Relaxed structures: Si0.125Ge0.875/Si0.9375Sn0.0625 on Si0.375Ge0.625(001)

Each layer is strained to the substrate's lattice, and an alloy is one quasirandom cell.

A superlattice of the two layers (Ge41Si53Sn2), relaxed in r2SCAN:
96
Lattice="7.8743 0 0 0 7.8743 0 0 0 33.3152" pbc="T T T"
Ge 3.939 3.942 0.634
Ge 0.001 3.945 0.668
Si 0.023 7.87 0.706
Ge 3.916 7.872 0.673
Si 1.954 0 2.074
Ge 1.98 3.939 2.088
Ge 5.897 3.94 2.091
Ge 5.925 7.874 2.081
Ge 1.996 1.939 3.498
Ge 5.88 1.967 3.524
Ge 1.969 5.937 3.488
Ge 5.907 5.909 3.516
Ge 0.006 1.967 4.923
Si 3.933 1.962 4.922
Ge 0.007 5.909 4.942
Ge 3.932 5.913 4.933
Ge 3.937 0.031 6.339
Ge 3.933 3.907 6.335
Ge 0.001 0.011 6.37
Ge 0.006 3.928 6.366
Ge 1.978 0.012 7.788
Ge 5.897 0.012 7.788
Ge 1.975 3.926 7.794
Ge 5.902 3.926 7.794
Ge 1.993 1.966 9.242
Ge 5.882 1.961 9.25
Ge 1.969 5.909 9.209
Ge 5.906 5.914 9.217
Si 3.933 1.964 10.643
Ge 3.933 5.909 10.642
Ge 0.006 1.938 10.664
Ge 0.006 5.935 10.664
Ge 3.935 3.908 12.04
Si 0.028 0.005 12.083
Ge 3.907 0.028 12.057
Ge 0.001 3.931 12.069
Ge 5.926 0.01 13.449
Si 1.949 0.009 13.46
Ge 1.976 3.925 13.49
Ge 5.897 3.925 13.487
Ge 1.987 1.931 14.906
Ge 5.883 1.954 14.921
Ge 1.966 5.94 14.868
Ge 5.904 5.918 14.883
Si 3.935 1.951 16.32
Ge 7.872 1.957 16.338
Ge 3.935 5.923 16.311
Ge 7.872 5.915 16.321
Si 3.937 0.02 17.695
Si 3.941 3.916 17.65
Si 7.867 3.939 17.693
Si 7.871 7.87 17.726
Si 1.979 3.937 18.98
Si 5.892 3.937 19.025
Si 1.976 7.872 19.042
Si 5.895 7.872 19.048
Si 1.98 1.999 20.332
Si 1.976 5.872 20.346
Si 5.891 1.972 20.375
Si 5.894 5.9 20.388
Si 0.02 1.991 21.655
Si 3.912 1.989 21.714
Si 0.02 5.879 21.7
Si 3.913 5.881 21.721
Si 0.111 0.026 22.949
Si 3.816 0 23.003
Si 0.003 3.904 23.056
Si 3.933 3.934 23.107
Si 1.938 0.024 24.419
Sn 5.924 0.022 24.434
Si 1.944 3.917 24.427
Si 5.93 3.906 24.434
Si 1.852 5.905 25.712
Si 1.962 1.977 25.822
Si 6.032 5.777 25.822
Si 5.905 2.088 25.931
Si 0.02 1.995 27.214
Si 3.913 2.003 27.227
Si 0.031 5.88 27.207
Sn 3.915 5.883 27.213
Si 0.003 0.005 28.531
Si 3.939 0.121 28.636
Si 0.034 3.934 28.587
Si 3.912 3.825 28.705
Si 1.948 0.025 29.921
Si 5.931 0.025 29.918
Si 5.938 3.917 29.95
Si 1.942 3.916 29.994
Si 1.935 1.951 31.311
Si 5.944 1.956 31.299
Si 1.962 5.926 31.267
Si 5.916 5.922 31.256
Si 3.939 1.957 32.59
Si 0.003 5.945 32.622
Si 3.939 5.92 32.581
Si 0.002 1.933 32.668
